Relaxed crystal structures

FeHf2ZrN5 (P63/mmc), relaxed in r2SCAN:
{"group": "P6_3/mmc", "cell": {"a": 3.253, "c": 23.985}, "sites": [["Fe", "2b", 0, 0, 0.25], ["Hf", "4f", "1/3", "2/3", 0.6174], ["Zr", "2a", 0, 0, 0], ["N", "2c", "1/3", "2/3", 0.25], ["N", "4e", 0, 0, 0.1513], ["N", "4f", "1/3", "2/3", 0.0525]]}

FeHf2ZrN5 (Cmcm), relaxed in r2SCAN:
{"group": "Cmcm", "cell": {"a": 3.105, "b": 10.184, "c": 12.97}, "sites": [["Fe", "4a", 0, 0, 0], ["Hf", "8f", 0, 0.2671, 0.1086], ["Zr", "4c", 0, 0.5234, 0.25], ["N", "4c", 0, 0.1691, 0.25], ["N", "8f", 0, 0.3611, 0.5505], ["N", "8f", 0, 0.0869, 0.6458]]}

FeHf2ZrN5 (C2/m), relaxed in r2SCAN:
{"group": "C2/m", "cell": {"a": 16.624, "b": 3.222, "c": 8.755, "beta": 102.33}, "sites": [["Hf", "2a", 0, 0, 0], ["Hf", "2c", 0, 0, 0.5], ["Hf", "4i", 0.1075, 0.5, 0.2871], ["Zr", "4i", 0.1976, 0, 0.6224], ["Fe", "4i", 0.185, 0.5, 0.9636], ["N", "4i", 0.0251, 0, 0.2645], ["N", "4i", 0.0884, 0.5, 0.0429], ["N", "4i", 0.0971, 0.5, 0.5453], ["N", "4i", 0.21, 0, 0.8686], ["N", "4i", 0.2097, 0, 0.3639]]}

FeHf2ZrN5 (Cmc21), relaxed in r2SCAN:
{"group": "Cmc2_1", "cell": {"a": 3.162, "b": 10.498, "c": 26.422}, "sites": [["Zr", "4a", 0, 0.7905, 0], ["Hf", "4a", 0, 0.0531, 0.0653], ["Hf", "4a", 0, 0.3186, 0.1207], ["Fe", "4a", 0, 0.0323, 0.1992], ["Fe", "4a", 0, 0.7164, 0.2338], ["Hf", "4a", 0, 0.4303, 0.3096], ["Zr", "4a", 0, 0.6937, 0.3688], ["Hf", "4a", 0, 0.9589, 0.4272], ["N", "4a", 0, 0.1513, -0.0068], ["N", "4a", 0, 0.4132, 0.0457], ["N", "4a", 0, 0.6899, 0.0848], ["N", "4a", 0, 0.9445, 0.1365], ["N", "4a", 0, 0.2218, 0.194], ["N", "4a", 0, 0.5258, 0.2401], ["N", "4a", 0, 0.8033, 0.2982], ["N", "4a", 0, 0.0565, 0.3481], ["N", "4a", 0, 0.3318, 0.3928], ["N", "4a", 0, 0.5937, 0.4437]]}

FeHf2ZrN5 (Pbam), relaxed in r2SCAN:
{"group": "Pbam", "cell": {"a": 10.328, "b": 13.548, "c": 6.51}, "sites": [["Fe", "8i", 0.2308, 0.3642, 0.29], ["Hf", "2c", 0, 0.5, 0], ["Hf", "2d", 0, 0.5, 0.5], ["Hf", "4e", 0, 0, 0.249], ["Hf", "4g", 0.0087, 0.2179, 0], ["Hf", "4h", 0.009, 0.2175, 0.5], ["Zr", "8i", 0.2288, 0.6198, 0.2496], ["N", "4g", 0.0985, 0.647, 0], ["N", "4g", 0.1187, 0.0678, 0], ["N", "4h", 0.0986, 0.6474, 0.5], ["N", "4h", 0.1198, 0.0669, 0.5], ["N", "8i", 0.0944, 0.8542, 0.2503], ["N", "8i", 0.1335, 0.474, 0.2498], ["N", "8i", 0.1427, 0.2489, 0.2498]]}

FeHf2ZrN5 (Cm), relaxed in r2SCAN:
{"group": "Cm", "cell": {"a": 10.396, "b": 3.118, "c": 46.106, "beta": 89.99}, "sites": [["Fe", "2a", 0.034, 0, 0.1139], ["Fe", "2a", 0.7185, 0, 0.1362], ["Fe", "2a", 0.9754, 0, 0.167], ["Fe", "2a", 0.2488, 0, 0.1956], ["Fe", "2a", 0.5208, 0, 0.2249], ["Fe", "2a", 0.7935, 0, 0.2538], ["Fe", "2a", 0.0614, 0, 0.283], ["Zr", "2a", 0.7926, 0, 0.9987], ["Zr", "2a", 0.0472, 0, 0.3602], ["Zr", "2a", 0.562, 0, 0.4344], ["Zr", "2a", 0.7923, 0, 0.5472], ["Zr", "2a", 0.5628, 0, 0.6599], ["Zr", "2a", 0.792, 0, 0.7727], ["Zr", "2a", 0.5625, 0, 0.8855], ["Hf", "2a", 0.0532, 0, 0.0369], ["Hf", "2a", 0.3159, 0, 0.0693], ["Hf", "2a", 0.7867, 0, 0.3253], ["Hf", "2a", 0.3104, 0, 0.3942], ["Hf", "2a", 0.3074, 0, 0.4739], ["Hf", "2a", 0.044, 0, 0.5065], ["Hf", "2a", 0.0477, 0, 0.5865], ["Hf", "2a", 0.3112, 0, 0.6192], ["Hf", "2a", 0.3072, 0, 0.6992], ["Hf", "2a", 0.0436, 0, 0.7319], ["Hf", "2a", 0.0478, 0, 0.812], ["Hf", "2a", 0.3113, 0, 0.8446], ["Hf", "2a", 0.3058, 0, 0.9246], ["Hf", "2a", 0.0422, 0, 0.9572], ["N", "2a", 0.1506, 0, 0.9967], ["N", "2a", 0.412, 0, 0.0269], ["N", "2a", 0.688, 0, 0.0505], ["N", "2a", 0.945, 0, 0.0795], ["N", "2a", 0.2223, 0, 0.113], ["N", "2a", 0.524, 0, 0.1418], ["N", "2a", 0.7964, 0, 0.1735], ["N", "2a", 0.0672, 0, 0.2022], ["N", "2a", 0.34, 0, 0.2311], ["N", "2a", 0.6118, 0, 0.2607], ["N", "2a", 0.8866, 0, 0.2873], ["N", "2a", 0.1543, 0, 0.3201], ["N", "2a", 0.4077, 0, 0.3492], ["N", "2a", 0.6824, 0, 0.3761], ["N", "2a", 0.9488, 0, 0.4045], ["N", "2a", 0.2049, 0, 0.4333], ["N", "2a", 0.946, 0, 0.4629], ["N", "2a", 0.674, 0, 0.489], ["N", "2a", 0.4062, 0, 0.5172], ["N", "2a", 0.1504, 0, 0.5461], ["N", "2a", 0.4093, 0, 0.5757], ["N", "2a", 0.681, 0, 0.6017], ["N", "2a", 0.9487, 0, 0.6299], ["N", "2a", 0.2044, 0, 0.6588], ["N", "2a", 0.9456, 0, 0.6884], ["N", "2a", 0.6738, 0, 0.7144], ["N", "2a", 0.4062, 0, 0.7427], ["N", "2a", 0.1505, 0, 0.7716], ["N", "2a", 0.4094, 0, 0.8012], ["N", "2a", 0.6812, 0, 0.8271], ["N", "2a", 0.9487, 0, 0.8555], ["N", "2a", 0.204, 0, 0.8842], ["N", "2a", 0.9443, 0, 0.914], ["N", "2a", 0.6719, 0, 0.9394], ["N", "2a", 0.4055, 0, 0.9684]]}

FeN (Cmcm), relaxed in r2SCAN:
{"group": "Cmcm", "cell": {"a": 3.181, "b": 10.518, "c": 8.401}, "sites": [["Fe", "8f", 0, 0.3329, 0.0623], ["Fe", "4c", 0, 0.0428, 0.25], ["N", "8f", 0, 0.1484, 0.0676], ["N", "4c", 0, 0.4331, 0.25]]}

FeHf2ZrN5 (Cm), relaxed in r2SCAN:
{"group": "Cm", "cell": {"a": 10.385, "b": 3.12, "c": 52.668, "beta": 88.14}, "sites": [["Fe", "2a", 0.141, 0, 0.1004], ["Fe", "2a", 0.4216, 0, 0.1211], ["Fe", "2a", 0.6863, 0, 0.1478], ["Fe", "2a", 0.9561, 0, 0.1729], ["Fe", "2a", 0.2245, 0, 0.1984], ["Fe", "2a", 0.4934, 0, 0.2239], ["Fe", "2a", 0.7617, 0, 0.2491], ["Fe", "2a", 0.0254, 0, 0.2748], ["Zr", "2a", 0.4065, 0, 0.0005], ["Zr", "2a", 0.9999, 0, 0.3424], ["Zr", "2a", 0.5042, 0, 0.4074], ["Zr", "2a", 0.7182, 0, 0.5062], ["Zr", "2a", 0.4725, 0, 0.605], ["Zr", "2a", 0.6855, 0, 0.7037], ["Zr", "2a", 0.44, 0, 0.8025], ["Zr", "2a", 0.653, 0, 0.9014], ["Hf", "2a", 0.1404, 0, 0.0341], ["Hf", "2a", 0.8727, 0, 0.0624], ["Hf", "2a", 0.7445, 0, 0.3118], ["Hf", "2a", 0.2584, 0, 0.3721], ["Hf", "2a", 0.2439, 0, 0.442], ["Hf", "2a", 0.9758, 0, 0.4705], ["Hf", "2a", 0.968, 0, 0.5406], ["Hf", "2a", 0.2268, 0, 0.5693], ["Hf", "2a", 0.2113, 0, 0.6394], ["Hf", "2a", 0.943, 0, 0.668], ["Hf", "2a", 0.9354, 0, 0.7382], ["Hf", "2a", 0.1943, 0, 0.7668], ["Hf", "2a", 0.1785, 0, 0.837], ["Hf", "2a", 0.9102, 0, 0.8656], ["Hf", "2a", 0.904, 0, 0.9357], ["Hf", "2a", 0.1628, 0, 0.9642], ["N", "2a", 0.0489, 0, -0.0012], ["N", "2a", 0.7839, 0, 0.0253], ["N", "2a", 0.5047, 0, 0.0462], ["N", "2a", 0.2432, 0, 0.0712], ["N", "2a", 0.96, 0, 0.1017], ["N", "2a", 0.2395, 0, 0.1298], ["N", "2a", 0.5037, 0, 0.1537], ["N", "2a", 0.7734, 0, 0.1792], ["N", "2a", 0.042, 0, 0.2045], ["N", "2a", 0.3114, 0, 0.2294], ["N", "2a", 0.5792, 0, 0.2554], ["N", "2a", 0.8498, 0, 0.2785], ["N", "2a", 0.1129, 0, 0.3072], ["N", "2a", 0.362, 0, 0.3328], ["N", "2a", 0.6328, 0, 0.3564], ["N", "2a", 0.8953, 0, 0.3812], ["N", "2a", 0.1473, 0, 0.4064], ["N", "2a", 0.884, 0, 0.4323], ["N", "2a", 0.6083, 0, 0.4552], ["N", "2a", 0.3364, 0, 0.4799], ["N", "2a", 0.0765, 0, 0.5052], ["N", "2a", 0.3311, 0, 0.5312], ["N", "2a", 0.5991, 0, 0.554], ["N", "2a", 0.8628, 0, 0.5787], ["N", "2a", 0.1144, 0, 0.604], ["N", "2a", 0.8513, 0, 0.63], ["N", "2a", 0.5758, 0, 0.6528], ["N", "2a", 0.304, 0, 0.6775], ["N", "2a", 0.044, 0, 0.7028], ["N", "2a", 0.2986, 0, 0.7287], ["N", "2a", 0.5665, 0, 0.7515], ["N", "2a", 0.8301, 0, 0.7763], ["N", "2a", 0.0817, 0, 0.8016], ["N", "2a", 0.8185, 0, 0.8275], ["N", "2a", 0.5429, 0, 0.8502], ["N", "2a", 0.2713, 0, 0.8751], ["N", "2a", 0.0116, 0, 0.9003], ["N", "2a", 0.267, 0, 0.9263], ["N", "2a", 0.5356, 0, 0.9487], ["N", "2a", 0.7979, 0, 0.974]]}

FeHf2ZrN5 (P1), relaxed in r2SCAN:
{"group": "P1", "cell": {"a": 5.449, "b": 6.319, "c": 13.43, "alpha": 83.26, "beta": 88.37, "gamma": 73.2}, "sites": [["Fe", "1a", 0, 0, 0], ["Fe", "1a", 0.0016, 0.4981, 0.0021], ["Fe", "1a", 0.456, 0.5785, 0.0896], ["Fe", "1a", 0.4621, 0.1547, 0.0848], ["Hf", "1a", 0.4294, 0.6773, 0.8485], ["Hf", "1a", 0.4304, 0.1774, 0.8484], ["Hf", "1a", 0.4534, 0.5467, 0.3424], ["Hf", "1a", 0.4558, 0.0482, 0.34], ["Hf", "1a", 0.4822, 0.4723, 0.615], ["Hf", "1a", 0.4818, 0.9728, 0.6145], ["Hf", "1a", 0.9227, 0.711, 0.2298], ["Hf", "1a", 0.9289, 0.2055, 0.2279], ["Zr", "1a", 0.9539, 0.0752, 0.7317], ["Zr", "1a", 0.9536, 0.5762, 0.7302], ["Zr", "1a", 0.9793, 0.383, 0.4718], ["Zr", "1a", 0.9807, 0.8842, 0.4708], ["N", "1a", 0.1082, 0.699, 0.0767], ["N", "1a", 0.109, 0.2017, 0.0794], ["N", "1a", 0.1712, 0.4876, 0.8698], ["N", "1a", 0.1764, 0.9843, 0.87], ["N", "1a", 0.1818, 0.8766, 0.2982], ["N", "1a", 0.1848, 0.376, 0.2975], ["N", "1a", 0.2274, 0.2699, 0.6795], ["N", "1a", 0.2285, 0.7697, 0.6809], ["N", "1a", 0.261, 0.0603, 0.4816], ["N", "1a", 0.2606, 0.5618, 0.4818], ["N", "1a", 0.6409, 0.5911, 0.9836], ["N", "1a", 0.6546, 0.0908, 0.9739], ["N", "1a", 0.6694, 0.5302, 0.1954], ["N", "1a", 0.6718, 0.0285, 0.1993], ["N", "1a", 0.6783, 0.3863, 0.7687], ["N", "1a", 0.6788, 0.8837, 0.7687], ["N", "1a", 0.7367, 0.2208, 0.3777], ["N", "1a", 0.7367, 0.7155, 0.3766], ["N", "1a", 0.7523, 0.664, 0.5788], ["N", "1a", 0.7529, 0.1638, 0.5797]]}

FeHf2ZrN5 (C2/m), relaxed in r2SCAN:
{"group": "C2/m", "cell": {"a": 10.498, "b": 3.165, "c": 26.521, "beta": 94.95}, "sites": [["Zr", "2a", 0, 0, 0], ["Zr", "2d", 0, 0.5, 0.5], ["Zr", "4i", 0.5139, 0, 0.1323], ["Hf", "4i", 0.7483, 0, 0.0586], ["Hf", "4i", 0.7906, 0, 0.1966], ["Hf", "4i", 0.069, 0, 0.2526], ["Hf", "4i", 0.2221, 0, 0.4417], ["Fe", "4i", 0.7996, 0, 0.3305], ["Fe", "4i", 0.491, 0, 0.3648], ["N", "4i", 0.3675, 0, 0.0224], ["N", "4i", 0.1182, 0, 0.074], ["N", "4i", 0.8731, 0, 0.1236], ["N", "4i", 0.1467, 0, 0.1763], ["N", "4i", 0.4325, 0, 0.2149], ["N", "4i", 0.6983, 0, 0.2669], ["N", "4i", 0.9876, 0, 0.3245], ["N", "4i", 0.302, 0, 0.3705], ["N", "4i", 0.5921, 0, 0.4284], ["N", "4i", 0.8567, 0, 0.4784]]}

FeHf2ZrN5 (Cm), relaxed in r2SCAN:
{"group": "Cm", "cell": {"a": 10.397, "b": 3.13, "c": 26.507, "beta": 88.75}, "sites": [["Fe", "2a", 0.143, 0, 0.1995], ["Fe", "2a", 0.424, 0, 0.2416], ["Fe", "2a", 0.6863, 0, 0.295], ["Fe", "2a", 0.9449, 0, 0.3444], ["Zr", "2a", 0.4048, 0, 0.0021], ["Zr", "2a", 0.9182, 0, 0.4794], ["Zr", "2a", 0.4264, 0, 0.6093], ["Zr", "2a", 0.6446, 0, 0.8057], ["Hf", "2a", 0.1398, 0, 0.068], ["Hf", "2a", 0.8727, 0, 0.1241], ["Hf", "2a", 0.6605, 0, 0.4194], ["Hf", "2a", 0.1791, 0, 0.5385], ["Hf", "2a", 0.166, 0, 0.6771], ["Hf", "2a", 0.899, 0, 0.7336], ["Hf", "2a", 0.8991, 0, 0.8727], ["Hf", "2a", 0.16, 0, 0.9293], ["N", "2a", 0.0466, 0, 0.9973], ["N", "2a", 0.7825, 0, 0.05], ["N", "2a", 0.5038, 0, 0.0907], ["N", "2a", 0.2445, 0, 0.1409], ["N", "2a", 0.9652, 0, 0.2016], ["N", "2a", 0.239, 0, 0.2571], ["N", "2a", 0.5022, 0, 0.307], ["N", "2a", 0.7704, 0, 0.3542], ["N", "2a", 0.0307, 0, 0.4095], ["N", "2a", 0.2807, 0, 0.4605], ["N", "2a", 0.5538, 0, 0.5061], ["N", "2a", 0.816, 0, 0.5562], ["N", "2a", 0.0683, 0, 0.6061], ["N", "2a", 0.8054, 0, 0.6579], ["N", "2a", 0.5299, 0, 0.7015], ["N", "2a", 0.2613, 0, 0.7521], ["N", "2a", 0.004, 0, 0.8018], ["N", "2a", 0.2618, 0, 0.8539], ["N", "2a", 0.533, 0, 0.8968], ["N", "2a", 0.795, 0, 0.9482]]}

FeHf2ZrN5 (C2/m), relaxed in r2SCAN:
{"group": "C2/m", "cell": {"a": 10.59, "b": 3.207, "c": 13.649, "beta": 99.93}, "sites": [["Fe", "4i", 0.1522, 0, 0.4647], ["Hf", "4i", 0.1155, 0, 0.1983], ["Hf", "4i", 0.1752, 0, 0.9074], ["Zr", "4i", 0.4064, 0, 0.3182], ["N", "4i", 0.0381, 0, 0.3398], ["N", "4i", 0.1907, 0, 0.0638], ["N", "4i", 0.2404, 0, 0.7563], ["N", "4i", 0.3393, 0, 0.4582], ["N", "4i", 0.4692, 0, 0.157]]}
